Relaxed crystal structures

Sc2Bi2N (P-3m1), relaxed in r2SCAN:
{"group": "P-3m1", "cell": {"a": 3.343, "c": 11.449}, "sites": [["N", "1a", 0, 0, 0], ["Sc", "2d", "1/3", "2/3", 0.1032], ["Bi", "2d", "2/3", "1/3", 0.3239]]}

Tl2Hf4N3 (P-3m1), relaxed in r2SCAN:
{"group": "P-3m1", "cell": {"a": 3.228, "c": 15.753}, "sites": [["N", "1a", 0, 0, 0], ["Hf", "2d", "1/3", "2/3", 0.0858], ["N", "2d", "2/3", "1/3", 0.1631], ["Hf", "2c", 0, 0, 0.2452], ["Tl", "2d", "1/3", "2/3", 0.4091]]}

Sc3Pb2N2 (P-3m1), relaxed in r2SCAN:
{"group": "P-3m1", "cell": {"a": 3.283, "c": 13.225}, "sites": [["Sc", "1a", 0, 0, 0], ["N", "2d", "1/3", "2/3", 0.1006], ["Sc", "2d", "2/3", "1/3", 0.1851], ["Pb", "2c", 0, 0, 0.3792]]}

ScHf2Pb2N2 (P-3m1), relaxed in r2SCAN:
{"group": "P-3m1", "cell": {"a": 3.276, "c": 14.314}, "sites": [["Sc", "1a", 0, 0, 0], ["N", "2d", "1/3", "2/3", 0.0933], ["Hf", "2d", "2/3", "1/3", 0.1728], ["Pb", "2c", 0, 0, 0.358]]}

Sc2HfPb2N2 (P-3m1), relaxed in r2SCAN:
{"group": "P-3m1", "cell": {"a": 3.277, "c": 13.483}, "sites": [["Hf", "1a", 0, 0, 0], ["N", "2d", "1/3", "2/3", 0.0952], ["Sc", "2d", "2/3", "1/3", 0.183], ["Pb", "2c", 0, 0, 0.3761]]}

Sc2HfPb2N2 (P-3m1), relaxed in r2SCANh:
{"group": "P-3m1", "cell": {"a": 3.269, "c": 13.685}, "sites": [["Hf", "1a", 0, 0, 0], ["N", "2d", "1/3", "2/3", 0.0941], ["Sc", "2d", "2/3", "1/3", 0.18], ["Pb", "2c", 0, 0, 0.3731]]}

Hf3Hg2N2 (R-3m), relaxed in r2SCANh:
{"group": "R-3m", "cell": {"a": 3.209, "c": 36.969}, "sites": [["Hf", "3a", 0, 0, 0], ["N", "6c", 0, 0, 0.2986], ["Hf", "6c", 0, 0, 0.4033], ["Hg", "6c", 0, 0, 0.134]]}

Pb2ScHf3N3 (Pmm2), relaxed in r2SCAN:
{"group": "Pmm2", "cell": {"a": 3.233, "b": 16.72, "c": 5.601}, "sites": [["N", "1a", 0, 0, 0], ["N", "1c", 0.5, 0, 0.5006], ["Hf", "2g", 0, 0.0856, 0.3337], ["Hf", "2h", 0.5, 0.0863, 0.8338], ["N", "2g", 0, 0.1591, 0.6675], ["N", "2h", 0.5, 0.1586, 0.1672], ["Sc", "2g", 0, 0.2347, 0.0008], ["Hf", "2h", 0.5, 0.2332, 0.4985], ["Pb", "2g", 0, 0.3903, 0.3348], ["Pb", "2h", 0.5, 0.3942, 0.8303]]}

ScHf2Pb2N2 (P2/m), relaxed in r2SCAN:
{"group": "P2/m", "cell": {"a": 5.68, "b": 3.284, "c": 14.16, "beta": 80.89}, "sites": [["Hf", "1a", 0, 0, 0], ["Hf", "1e", 0.5, 0.5, 0], ["N", "2m", 0.2965, 0, 0.0925], ["N", "2n", 0.7977, 0.5, 0.0923], ["Sc", "2m", 0.5963, 0, 0.1783], ["Hf", "2n", 0.0954, 0.5, 0.1754], ["Pb", "2m", -0.1415, 0, 0.3633], ["Pb", "2n", 0.3511, 0.5, 0.3697]]}

Pb6Sc7Hf8N12 (C2/m), relaxed in r2SCAN:
{"group": "C2/m", "cell": {"a": 5.604, "b": 9.716, "c": 19.159, "beta": 95.52}, "sites": [["Sc", "2a", 0, 0, 0], ["Sc", "4g", 0, 0.333, 0], ["N", "4i", 0.6891, 0, 0.0685], ["N", "8j", 0.689, 0.3334, 0.0677], ["Hf", "4i", 0.3758, 0, 0.1366], ["Hf", "8j", 0.3795, 0.3321, 0.1367], ["N", "4i", 0.0655, 0, 0.2023], ["N", "8j", 0.0669, 0.3338, 0.2024], ["Hf", "4i", 0.7546, 0, 0.2661], ["Sc", "8j", 0.7545, 0.3333, 0.2672], ["Pb", "4i", 0.4658, 0, 0.4058], ["Pb", "8j", 0.4639, 0.3342, 0.4057]]}

Pb6Sc7Hf8N12 (P-31m), relaxed in r2SCAN:
{"group": "P-31m", "cell": {"a": 5.598, "c": 19.322}, "sites": [["Sc", "1a", 0, 0, 0], ["Hf", "2c", "1/3", "2/3", 0], ["N", "6k", 0.3377, 0, 0.0644], ["Sc", "6k", 0.6678, 0, 0.1349], ["N", "2e", 0, 0, 0.2016], ["N", "4h", "1/3", "2/3", 0.2018], ["Hf", "6k", 0.3335, 0, 0.264], ["Pb", "6k", 0.6666, 0, 0.4018]]}

Pb6Sc7Hf8N12 (P-3m1), relaxed in r2SCAN:
{"group": "P-3m1", "cell": {"a": 3.234, "c": 57.937}, "sites": [["Sc", "1a", 0, 0, 0], ["N", "2d", "1/3", "2/3", 0.0224], ["Sc", "2d", "2/3", "1/3", 0.0438], ["N", "2c", 0, 0, 0.0676], ["Hf", "2d", "1/3", "2/3", 0.0891], ["N", "2d", "2/3", "1/3", 0.1107], ["Sc", "2c", 0, 0, 0.1349], ["N", "2d", "1/3", "2/3", 0.1557], ["Sc", "2d", "2/3", "1/3", 0.1784], ["N", "2c", 0, 0, 0.2013], ["Hf", "2d", "1/3", "2/3", 0.2218], ["Pb", "2d", "2/3", "1/3", 0.2676], ["Pb", "2d", "1/3", "2/3", 0.3329], ["Hf", "2d", "2/3", "1/3", 0.3789], ["N", "2c", 0, 0, 0.4002], ["Hf", "2d", "1/3", "2/3", 0.4215], ["Pb", "2d", "2/3", "1/3", 0.4674]]}
